Relaxed structures: Bi(0001) on MgF2(110) (rutile structure)

The metal film is strained to fit the substrate, and the learned potential PET-MAD placed it. DFT then relaxed the substrate's upper half and the film's two nearest planes, with the rest of the film rigid.

The strained film alone (48 Bi atoms), relaxed in r2SCAN+rVV10:
48
Lattice="-6.5114 -6.0764 0 13.0228 -9.1146 0 0 0 32.8678" pbc="T T F"
Bi 4.821 -12.388 17.113
Bi 0.671 -10.883 17.084
Bi 7.988 -9.365 17.09
Bi 4.007 -7.827 17.139
Bi -0.111 -6.306 17.077
Bi -4.202 -4.808 17.125
Bi -0.896 -1.746 17.098
Bi 3.16 -3.302 17.178
Bi 9.617 -11.395 18.704
Bi 1.471 -8.367 18.694
Bi -2.582 -6.837 18.746
Bi 8.803 -6.85 18.686
Bi 6.349 -14.452 18.776
Bi 5.544 -9.899 18.783
Bi 4.751 -5.346 18.804
Bi 0.633 -3.819 18.752
Bi 7.055 -12.025 21.27
Bi 2.985 -10.506 21.27
Bi -1.085 -8.987 21.27
Bi 10.31 -8.987 21.27
Bi 6.241 -7.468 21.27
Bi 2.171 -5.949 21.27
Bi -1.899 -4.429 21.27
Bi 1.357 -1.391 21.27
Bi 4.613 -12.531 22.882
Bi 0.543 -11.012 22.882
Bi 7.869 -9.493 22.882
Bi 3.799 -7.974 22.882
Bi -0.271 -6.455 22.882
Bi -4.34 -4.936 22.882
Bi 2.985 -3.417 22.882
Bi -1.085 -1.898 22.882
Bi 6.241 -14.557 25.281
Bi 9.497 -11.518 25.281
Bi 5.427 -9.999 25.281
Bi 1.357 -8.48 25.281
Bi -2.712 -6.961 25.281
Bi 8.683 -6.961 25.281
Bi 4.613 -5.442 25.281
Bi 0.543 -3.923 25.281
Bi 7.055 -12.025 26.893
Bi 2.985 -10.506 26.893
Bi -1.085 -8.987 26.893
Bi 10.31 -8.987 26.893
Bi 6.241 -7.468 26.893
Bi 2.171 -5.949 26.893
Bi -1.899 -4.429 26.893
Bi 1.357 -1.391 26.893

The substrate's slab alone (84 F and 42 Mg atoms), relaxed in r2SCAN+rVV10:
126
Lattice="-6.5114 -6.0764 0 13.0228 -9.1146 0 0 0 32.8678" pbc="T T F"
F 3.257 -12.157 5.5
F 3.257 -9.119 5.5
F 9.768 -9.119 5.5
F -3.255 -6.081 5.5
F 3.257 -6.081 5.5
F -3.255 -3.042 5.5
F 3.257 -3.042 5.5
Mg 3.258 -10.638 6.635
Mg 9.77 -10.638 6.635
Mg -3.253 -7.599 6.635
Mg 3.258 -7.599 6.635
Mg 9.77 -7.6 6.635
Mg -3.253 -4.561 6.635
Mg 3.258 -4.561 6.635
F 5.287 -13.675 6.669
F 7.742 -13.675 6.673
F 1.23 -10.637 6.673
F 5.287 -10.637 6.669
F 7.742 -10.637 6.673
F -1.224 -7.598 6.669
F 1.23 -7.598 6.673
F 5.287 -7.598 6.669
F 7.742 -7.598 6.673
F -1.224 -4.56 6.669
F 1.23 -4.56 6.673
F 5.287 -4.56 6.669
F -1.224 -1.522 6.669
F 1.23 -1.522 6.673
Mg 6.514 -12.156 6.85
Mg 0.003 -9.118 6.85
Mg 6.514 -9.118 6.85
Mg 0.003 -6.079 6.85
Mg 6.514 -6.079 6.85
Mg 0.003 -3.041 6.85
Mg 0.003 -0.003 6.85
F 3.258 -12.155 8.052
F 3.258 -9.117 8.052
F 9.77 -9.117 8.052
F -3.253 -6.079 8.052
F 3.258 -6.079 8.052
F -3.253 -3.04 8.052
F 3.258 -3.04 8.052
F 6.512 -12.153 8.767
F 0.001 -9.115 8.767
F 6.512 -9.115 8.767
F 0.001 -6.077 8.767
F 6.512 -6.077 8.767
F 0.001 -3.039 8.767
F 0.001 0 8.767
F 4.54 -13.672 10.04
Mg 6.511 -13.672 10.04
Mg 3.256 -12.153 10.04
F 1.971 -10.634 10.04
F 4.54 -10.634 10.04
Mg 6.511 -10.634 10.04
F 8.483 -10.634 10.04
F 11.052 -10.634 10.04
Mg 3.256 -9.115 10.04
Mg 9.767 -9.115 10.04
F -1.971 -7.595 10.04
Mg 0 -7.595 10.04
F 1.971 -7.595 10.04
F 4.54 -7.595 10.04
Mg 6.511 -7.596 10.04
F 8.483 -7.596 10.04
Mg -3.256 -6.076 10.04
Mg 3.256 -6.076 10.04
F -4.54 -4.557 10.04
F -1.971 -4.557 10.04
Mg 0 -4.557 10.04
F 1.971 -4.557 10.04
F 4.54 -4.557 10.04
Mg 6.511 -4.557 10.04
Mg -3.256 -3.038 10.04
Mg 3.256 -3.038 10.04
Mg 0 -1.519 10.04
F 1.971 -1.519 10.04
F 6.512 -12.153 11.314
F 0 -9.115 11.314
F 6.512 -9.115 11.314
F 0 -6.077 11.314
F 6.512 -6.077 11.314
F 0 -3.039 11.314
F 0 -0.001 11.314
F 3.258 -12.155 12.028
F 3.258 -9.117 12.028
F 9.77 -9.117 12.028
F -3.253 -6.079 12.028
F 3.258 -6.079 12.028
F -3.253 -3.04 12.028
F 3.258 -3.04 12.028
Mg 6.515 -12.156 13.231
Mg 0.004 -9.117 13.231
Mg 6.515 -9.117 13.231
Mg 0.004 -6.079 13.231
Mg 6.515 -6.079 13.231
Mg 0.004 -3.041 13.231
Mg 0.004 -0.003 13.231
F 5.288 -13.675 13.411
F 7.743 -13.675 13.408
F 1.231 -10.637 13.408
Mg 3.26 -10.638 13.445
F 5.288 -10.637 13.411
F 7.743 -10.637 13.408
Mg 9.771 -10.638 13.445
Mg -3.252 -7.6 13.445
F -1.223 -7.598 13.411
F 1.231 -7.598 13.408
Mg 3.26 -7.6 13.445
F 5.288 -7.598 13.411
F 7.743 -7.598 13.408
Mg 9.771 -7.6 13.445
Mg -3.252 -4.561 13.445
F -1.223 -4.56 13.411
F 1.231 -4.56 13.408
Mg 3.26 -4.561 13.445
F 5.288 -4.56 13.411
F -1.223 -1.522 13.411
F 1.231 -1.522 13.408
F 3.258 -12.157 14.579
F 3.258 -9.119 14.579
F 9.77 -9.119 14.579
F -3.253 -6.081 14.579
F 3.258 -6.081 14.579
F -3.253 -3.043 14.579
F 3.258 -3.043 14.579

The strained film alone (48 Bi atoms), relaxed in r2SCAN+rVV10:
48
Lattice="-6.5114 -6.0764 0 13.0228 -9.1146 0 0 0 32.8678" pbc="T T F"
Bi 4.877 -12.295 16.689
Bi 0.807 -10.776 16.689
Bi 8.133 -9.257 16.689
Bi 4.063 -7.737 16.689
Bi -0.007 -6.218 16.689
Bi -4.076 -4.699 16.689
Bi 3.249 -3.18 16.689
Bi -0.821 -1.661 16.689
Bi 6.456 -14.346 18.319
Bi 9.712 -11.308 18.319
Bi 5.642 -9.789 18.319
Bi 1.573 -8.27 18.319
Bi -2.497 -6.751 18.319
Bi 8.898 -6.751 18.319
Bi 4.828 -5.232 18.319
Bi 0.759 -3.713 18.319
Bi 7.132 -11.938 20.864
Bi 3.062 -10.419 20.864
Bi -1.008 -8.9 20.864
Bi 10.387 -8.9 20.864
Bi 6.318 -7.381 20.864
Bi 2.248 -5.862 20.864
Bi -1.822 -4.343 20.864
Bi 1.434 -1.305 20.864
Bi 4.69 -12.445 22.477
Bi 0.62 -10.926 22.477
Bi 7.946 -9.407 22.477
Bi 3.876 -7.888 22.477
Bi -0.194 -6.369 22.477
Bi -4.263 -4.849 22.477
Bi 3.062 -3.33 22.477
Bi -1.008 -1.811 22.477
Bi 6.318 -14.47 24.875
Bi 9.573 -11.432 24.875
Bi 5.504 -9.913 24.875
Bi 1.434 -8.394 24.875
Bi -2.636 -6.875 24.875
Bi 8.76 -6.875 24.875
Bi 4.69 -5.356 24.875
Bi 0.62 -3.837 24.875
Bi 7.132 -11.938 26.488
Bi 3.062 -10.419 26.488
Bi -1.008 -8.9 26.488
Bi 10.387 -8.9 26.488
Bi 6.318 -7.381 26.488
Bi 2.248 -5.862 26.488
Bi -1.822 -4.343 26.488
Bi 1.434 -1.305 26.488
